Relaxed structures from a DFT study of the reaction GeCl2(g) → GeCl2* (addition to dangling bonds; the Ge atom bridges the two sites) at the two atoms of one dimer (bare Ge and bare Ge) on otherwise H-covered Ge(001)-2×1

They can include metastable forms and reference structures, such as a clean host or a free molecule. Learned potentials proposed many of the starting structures, and made any amorphous part.

A slab (Cl2Ge113H46), relaxed in r2SCAN+rVV10 with the first 64 atoms held:
161
Lattice="16.001 0 0 0 16.001 0 0 0 27.5" pbc="T T F"
H 2 0.829 6
H 6 0.829 6
H 10.001 0.829 6
H 14.001 0.829 6
H 2 3.171 6
H 6 3.171 6
H 10.001 3.171 6
H 14.001 3.171 6
H 2 4.829 6
H 6 4.829 6
H 10.001 4.829 6
H 14.001 4.829 6
H 2 7.171 6
H 6 7.171 6
H 10.001 7.171 6
H 14.001 7.171 6
H 2 8.83 6
H 6 8.83 6
H 10.001 8.83 6
H 14.001 8.83 6
H 2 11.172 6
H 6 11.172 6
H 10.001 11.172 6
H 14.001 11.172 6
H 2 12.83 6
H 6 12.83 6
H 10.001 12.83 6
H 14.001 12.83 6
H 2 15.172 6
H 6 15.172 6
H 10.001 15.172 6
H 14.001 15.172 6
Ge 2 2 7
Ge 6 2 7
Ge 10.001 2 7
Ge 14.001 2 7
Ge 2 6 7
Ge 6 6 7
Ge 10.001 6 7
Ge 14.001 6 7
Ge 2 10.001 7
Ge 6 10.001 7
Ge 10.001 10.001 7
Ge 14.001 10.001 7
Ge 2 14.001 7
Ge 6 14.001 7
Ge 10.001 14.001 7
Ge 14.001 14.001 7
Ge 0 2 8.414
Ge 4 2 8.414
Ge 8.001 2 8.414
Ge 12.001 2 8.414
Ge 0 6 8.414
Ge 4 6 8.414
Ge 8.001 6 8.414
Ge 12.001 6 8.414
Ge 0 10.001 8.414
Ge 4 10.001 8.414
Ge 8.001 10.001 8.414
Ge 12.001 10.001 8.414
Ge 0 14.001 8.414
Ge 4 14.001 8.414
Ge 8.001 14.001 8.414
Ge 12.001 14.001 8.414
Ge 4.03 0 9.822
Ge 7.963 0 9.823
Ge 12.031 0 9.822
Ge 15.972 0 9.822
Ge 4.033 4 9.823
Ge 7.965 4.006 9.831
Ge 12.034 4 9.819
Ge 15.98 3.999 9.818
Ge 4.031 8 9.825
Ge 7.95 8.001 9.824
Ge 12.031 8 9.819
Ge 15.979 8.001 9.821
Ge 4.034 12.001 9.823
Ge 7.965 11.996 9.83
Ge 12.034 12.001 9.819
Ge 15.98 12.002 9.819
Ge 9.997 0 11.143
Ge 9.993 8.001 11.136
Ge 2.001 0 11.151
Ge 2.005 4.003 11.152
Ge 10.009 3.998 11.152
Ge 2.003 8.001 11.158
Ge 2.005 11.998 11.152
Ge 10.009 12.003 11.151
Ge 5.994 0 11.323
Ge 14.001 0 11.316
Ge 5.993 4.009 11.333
Ge 14.007 3.986 11.304
Ge 5.988 8.001 11.34
Ge 14.002 8.001 11.306
Ge 5.993 11.993 11.333
Ge 14.007 12.015 11.304
Ge 2.002 2.001 12.512
Ge 9.995 1.996 12.511
Ge 2.012 6 12.52
Ge 9.952 6.017 12.519
Ge 2.012 10.002 12.52
Ge 9.953 9.985 12.518
Ge 2.002 14 12.512
Ge 9.995 14.005 12.511
Ge 14.029 5.991 12.749
Ge 14.029 10.01 12.749
Ge 5.991 2.001 12.785
Ge 14.006 1.997 12.779
Ge 5.979 6.002 12.81
Ge 5.98 9.999 12.81
Ge 5.991 14 12.785
Ge 14.007 14.004 12.78
Ge 11.925 5.937 14.047
Ge 11.925 10.064 14.047
Ge 0.119 2 14.071
Ge 3.876 2.006 14.081
Ge 8.111 2.002 14.069
Ge 11.884 1.992 14.061
Ge 0.118 5.994 14.062
Ge 3.87 6.011 14.114
Ge 8.088 6.027 14.111
Ge 0.118 10.007 14.062
Ge 3.87 9.989 14.114
Ge 8.089 9.974 14.111
Ge 0.119 14.001 14.071
Ge 3.876 13.995 14.081
Ge 8.112 13.999 14.069
Ge 11.884 14.009 14.061
Ge 11.034 8 14.947
Ge 0.75 0 15.332
Ge 3.245 0 15.334
Ge 8.746 0 15.33
Ge 11.242 0 15.332
Ge 0.747 3.998 15.333
Ge 8.72 4.005 15.337
Ge 11.21 3.975 15.328
Ge 0.718 8 15.316
Ge 0.747 12.003 15.333
Ge 8.721 11.996 15.338
Ge 11.211 12.026 15.328
Ge 3.242 4.001 15.353
Ge 3.205 8.001 15.374
Ge 3.242 12 15.354
Ge 8.603 8 15.5
H 0.144 8 16.743
H 0.208 -0.001 16.771
H 3.775 0.001 16.778
H 8.216 -0.001 16.773
H 11.784 0 16.772
H 0.189 4 16.767
H 3.76 3.982 16.798
H 8.241 3.966 16.793
H 11.792 4.02 16.751
H 3.651 8.002 16.834
H 0.189 11.999 16.767
H 3.76 12.021 16.798
H 8.241 12.033 16.793
H 11.792 11.982 16.75
Cl 6.09 6.274 17.073
Cl 6.091 9.726 17.074
Ge 7.391 7.999 17.825

A slab (Cl2Ge113H46), relaxed in r2SCAN+rVV10 with the first 64 atoms held:
161
Lattice="16.001 0 0 0 16.001 0 0 0 27.5" pbc="T T F"
H 2 0.829 6
H 6 0.829 6
H 10.001 0.829 6
H 14.001 0.829 6
H 2 3.171 6
H 6 3.171 6
H 10.001 3.171 6
H 14.001 3.171 6
H 2 4.829 6
H 6 4.829 6
H 10.001 4.829 6
H 14.001 4.829 6
H 2 7.171 6
H 6 7.171 6
H 10.001 7.171 6
H 14.001 7.171 6
H 2 8.83 6
H 6 8.83 6
H 10.001 8.83 6
H 14.001 8.83 6
H 2 11.172 6
H 6 11.172 6
H 10.001 11.172 6
H 14.001 11.172 6
H 2 12.83 6
H 6 12.83 6
H 10.001 12.83 6
H 14.001 12.83 6
H 2 15.172 6
H 6 15.172 6
H 10.001 15.172 6
H 14.001 15.172 6
Ge 2 2 7
Ge 6 2 7
Ge 10.001 2 7
Ge 14.001 2 7
Ge 2 6 7
Ge 6 6 7
Ge 10.001 6 7
Ge 14.001 6 7
Ge 2 10.001 7
Ge 6 10.001 7
Ge 10.001 10.001 7
Ge 14.001 10.001 7
Ge 2 14.001 7
Ge 6 14.001 7
Ge 10.001 14.001 7
Ge 14.001 14.001 7
Ge 0 2 8.414
Ge 4 2 8.414
Ge 8.001 2 8.414
Ge 12.001 2 8.414
Ge 0 6 8.414
Ge 4 6 8.414
Ge 8.001 6 8.414
Ge 12.001 6 8.414
Ge 0 10.001 8.414
Ge 4 10.001 8.414
Ge 8.001 10.001 8.414
Ge 12.001 10.001 8.414
Ge 0 14.001 8.414
Ge 4 14.001 8.414
Ge 8.001 14.001 8.414
Ge 12.001 14.001 8.414
Ge 4.03 0.001 9.82
Ge 7.968 0 9.822
Ge 12.034 0.001 9.821
Ge 15.968 0 9.824
Ge 4.031 3.999 9.82
Ge 7.967 4 9.82
Ge 12.034 4 9.82
Ge 15.975 3.999 9.818
Ge 4.033 8.001 9.823
Ge 7.966 8.002 9.826
Ge 12.027 8.002 9.825
Ge 15.97 8.001 9.823
Ge 4.033 12 9.822
Ge 7.97 12 9.825
Ge 12.03 11.999 9.824
Ge 15.973 12.002 9.82
Ge 2 0 11.149
Ge 10.002 0.001 11.144
Ge 2.002 4 11.149
Ge 10 3.995 11.143
Ge 2.001 8.001 11.149
Ge 2.002 12.001 11.149
Ge 9.996 8.005 11.158
Ge 10.001 11.997 11.158
Ge 5.997 0.001 11.316
Ge 13.999 -0.001 11.323
Ge 5.998 4 11.317
Ge 14.007 3.992 11.311
Ge 5.998 8.002 11.326
Ge 13.998 8.004 11.319
Ge 6.001 11.999 11.322
Ge 14.004 12.009 11.315
Ge 2 2 12.512
Ge 9.999 1.999 12.51
Ge 2.002 6 12.511
Ge 9.99 5.996 12.508
Ge 2.001 10.001 12.512
Ge 9.982 9.998 12.542
Ge 2 14.001 12.512
Ge 10.004 14.005 12.507
Ge 5.998 2 12.778
Ge 14.001 2 12.785
Ge 5.998 5.996 12.779
Ge 14.021 5.993 12.764
Ge 6.001 10.003 12.792
Ge 14.014 10.01 12.775
Ge 5.998 14.004 12.776
Ge 13.998 14.001 12.788
Ge 11.906 5.948 14.044
Ge 0.119 2 14.072
Ge 3.882 2 14.071
Ge 8.115 2 14.068
Ge 11.879 1.998 14.071
Ge 0.123 5.999 14.072
Ge 3.883 6 14.07
Ge 8.108 6.018 14.073
Ge 0.123 10.004 14.074
Ge 3.88 10.002 14.072
Ge 8.098 9.996 14.119
Ge 11.905 10.057 14.078
Ge 0.119 14.001 14.072
Ge 3.883 14.001 14.071
Ge 8.118 14.006 14.053
Ge 11.877 14.001 14.078
Ge 11.121 7.991 15.131
Ge 0.753 0 15.333
Ge 3.249 0 15.332
Ge 11.241 0.001 15.334
Ge 0.754 3.999 15.334
Ge 3.249 4 15.332
Ge 8.735 4.006 15.323
Ge 11.231 3.989 15.34
Ge 0.751 8.001 15.333
Ge 3.247 8 15.332
Ge 0.755 12.003 15.336
Ge 3.25 12.002 15.335
Ge 8.722 12.025 15.347
Ge 8.746 15.999 15.326
Ge 8.638 7.987 15.445
Ge 11.217 12.023 15.365
H 0.217 0 16.775
H 3.785 0.002 16.774
H 11.776 0.005 16.776
H 0.216 4.001 16.775
H 3.785 4.001 16.773
H 8.209 3.998 16.769
H 11.778 4.01 16.777
H 0.213 7.998 16.774
H 3.783 8 16.774
H 0.216 12.001 16.777
H 3.787 12.003 16.776
H 11.772 12.014 16.797
H 8.169 12.105 16.772
H 8.206 15.994 16.766
Cl 11.578 7.887 17.416
Ge 9.063 7.673 17.98
Cl 8.833 9.809 18.521
